Relaxed surfaces of GaVO4 (I-4)

Miller indices refer to the conventional cell with roughly a = 5.6 Å, c = 8.1 Å. A slab's termination, or an adsorbate's site, needn't be the most stable one. Unless it was free, the lattice is the bulk crystal's, which may come from another functional.

A (100) slab (5 Ga, 20 O and 5 V atoms), relaxed in r2SCAN:
30
Lattice="5.3795 0 0 0 8.0381 0 0 0 27.901" pbc="T T F"
O 4.757 6.877 7.472
O 1.514 5.174 7.904
V 0.086 6 8.577
Ga 2.668 4.356 8.939
O 4.355 4.754 9.185
O 2.134 2.962 9.924
O 0.595 6.953 9.941
O 3.904 0.977 10.77
Ga 5.363 8.02 11.247
V 2.65 2.004 11.266
O 1.318 1.108 11.81
O 3.205 2.995 12.532
O 4.833 7 12.672
O 1.292 5.051 13.403
Ga 2.69 4.025 13.95
V 0 6.026 13.95
O 4.088 5.051 14.498
O 0.546 7 15.229
O 2.175 2.995 15.369
O 4.062 1.108 16.091
V 2.73 2.004 16.635
Ga 0.016 8.02 16.654
O 1.476 0.977 17.131
O 3.245 2.962 17.977
O 4.784 6.953 17.96
O 1.024 4.754 18.716
Ga 2.712 4.356 18.962
V 5.293 6 19.324
O 3.866 5.174 19.997
O 0.622 6.877 20.429

A (112) slab (5 Ga, 20 O and 5 V atoms), relaxed in r2SCAN with the first 12 atoms held:
30
Lattice="5.5338 0 0 0 7.6078 0 0 0 28.27" pbc="T T F"
O 2.58 2.431 12.702
O 5.345 7.003 12.805
O 4.618 4.409 13.574
O 1.748 5.177 13.581
Ga 2.919 3.804 13.856
V 0.152 5.706 13.856
O 5.499 6.235 15.465
O 2.73 3.199 15.568
O 2.003 0.605 16.336
O 4.667 1.373 16.344
Ga 0.304 0 16.619
V 3.071 1.902 16.619
O 4.995 6.858 7.432
O 1.636 5.264 7.898
O 4.493 4.212 8.125
V 5.499 5.662 8.334
Ga 2.817 4.203 8.631
O 2.373 3.161 10.007
O 5.348 6.108 10.013
O 1.674 0.603 10.846
O 4.329 1.316 10.826
V 2.752 1.877 11.1
Ga 5.513 7.548 11.073
O 2.831 2.473 18.227
O 0.204 7.078 18.331
O 4.982 4.383 18.794
Ga 3.266 4.06 18.942
V 0.405 5.741 19.42
O 2.091 5.183 19.551
O 5.401 6.17 20.839

A (100) slab (7 Ga, 28 O and 7 V atoms), relaxed in r2SCAN with the first 14 atoms held:
42
Lattice="5.3795 0 0 0 8.0381 0 0 0 33.2805" pbc="T T F"
Ga 2.69 4.019 13.95
V 0 6.029 13.95
O 4.089 5.059 14.493
O 0.543 6.998 15.241
O 2.147 2.979 15.349
O 3.981 1.04 16.097
Ga 0 0 16.64
V 2.69 2.01 16.64
O 1.399 1.04 17.183
O 3.233 2.979 17.931
O 4.837 6.998 18.039
O 1.291 5.059 18.787
Ga 2.69 4.019 19.33
V 0 6.029 19.33
O 4.753 6.881 7.47
O 1.507 5.177 7.901
V 0.081 6.005 8.575
Ga 2.662 4.359 8.935
O 4.348 4.763 9.186
O 2.132 2.96 9.913
O 0.593 6.96 9.938
O 3.905 0.982 10.768
Ga 5.365 8.026 11.247
V 2.651 2.009 11.26
O 1.319 1.114 11.809
O 3.207 3.006 12.52
O 4.838 7.008 12.675
O 1.295 5.059 13.406
O 4.084 5.059 19.875
O 0.542 7.008 20.606
O 2.173 3.006 20.761
O 4.06 1.114 21.472
V 2.729 2.009 22.02
Ga 0.015 8.026 22.034
O 1.475 0.982 22.513
O 4.787 6.96 23.343
O 3.247 2.96 23.367
O 1.032 4.763 24.095
Ga 2.717 4.359 24.346
V 5.298 6.005 24.705
O 3.873 5.177 25.38
O 0.627 6.881 25.811

A (110) slab (8 Ga, 32 O and 8 V atoms), relaxed in r2SCAN with the first 22 atoms held:
48
Lattice="7.607 0 0 0 8.0327 0 0 0 29.7741" pbc="T T F"
Ga 0 0 11.692
Ga 3.804 4.016 11.692
O 1.367 1.038 12.3
O 5.171 5.054 12.3
O 3.195 2.978 13.059
O 6.999 6.995 13.059
V 1.902 2.008 13.594
V 5.705 6.024 13.594
O 0.608 2.978 14.128
O 4.412 6.995 14.128
O 2.436 1.038 14.887
O 6.24 5.054 14.887
Ga 3.804 0 15.495
Ga 0 4.016 15.495
O 5.171 1.038 16.104
O 1.367 5.054 16.104
O 6.999 2.978 16.863
O 3.195 6.995 16.863
V 5.705 2.008 17.397
V 1.902 6.024 17.397
O 4.412 2.978 17.932
O 0.608 6.995 17.932
O 5.08 1.386 8.444
O 1.652 5.357 8.362
O 1.907 2.191 8.474
Ga 1.053 3.696 8.69
O 6.925 3.51 9.1
Ga 3.351 1.414 9.154
O 3.043 7.663 9.539
V 5.866 2.259 9.701
V 2.015 6.317 9.788
O 4.223 2.777 10.351
O 0.54 6.885 10.363
O 6.52 1.192 10.826
O 2.597 5.149 10.887
O 6.312 1.065 18.647
O 2.397 4.999 18.638
Ga 3.827 4.045 19.348
Ga 0.085 0.035 19.357
O 1.589 0.964 19.687
O 4.967 5.389 19.723
O 3.452 2.866 20.653
O 6.902 7.197 20.716
O 4.102 8.009 20.674
V 2.844 1.241 20.857
V 5.256 6.654 20.891
O 2.254 1.108 22.328
O 5.054 6.074 22.358

A (301) slab (6 Ga, 24 O and 6 V atoms), relaxed in r2SCAN with the first 14 atoms held:
36
Lattice="5.379 0 0 -2.6895 12.3455 0 0 0 25.8325" pbc="T T F"
O -1.397 8.97 11.095
Ga 0 7.84 11.392
O 3.226 2.625 11.553
V 2.689 9.8 11.83
O 1.397 8.736 12.142
O -0.537 6.522 12.53
O 1.292 4.464 12.845
Ga 2.689 3.334 13.142
O -2.153 10.465 13.303
V 0 5.294 13.58
O 4.087 4.23 13.892
O 2.153 2.016 14.28
O 1.292 12.304 14.595
Ga 2.689 11.174 14.892
O 1.384 5.779 7.446
O -0.707 7.622 7.43
V 0.002 6.52 8.316
Ga 2.567 4.896 8.378
O -1.128 5.199 8.707
O 2.149 3.265 9.044
O 4.236 1.366 9.35
O 0.581 7.139 9.812
V 2.807 2.05 10.052
Ga -0.029 0.262 10.201
O 1.654 0.784 10.256
O 2.103 11.051 10.709
O 0.56 5.962 15.035
V 2.67 0.754 15.413
O 2.1 9.629 15.683
O -1.298 11.939 15.696
O 3.653 7.313 16.119
Ga -0.027 7.045 16.389
O 3.157 1.368 16.788
V 2.586 8.52 16.912
O 1.158 7.622 17.522
O 3.365 9.223 18.085
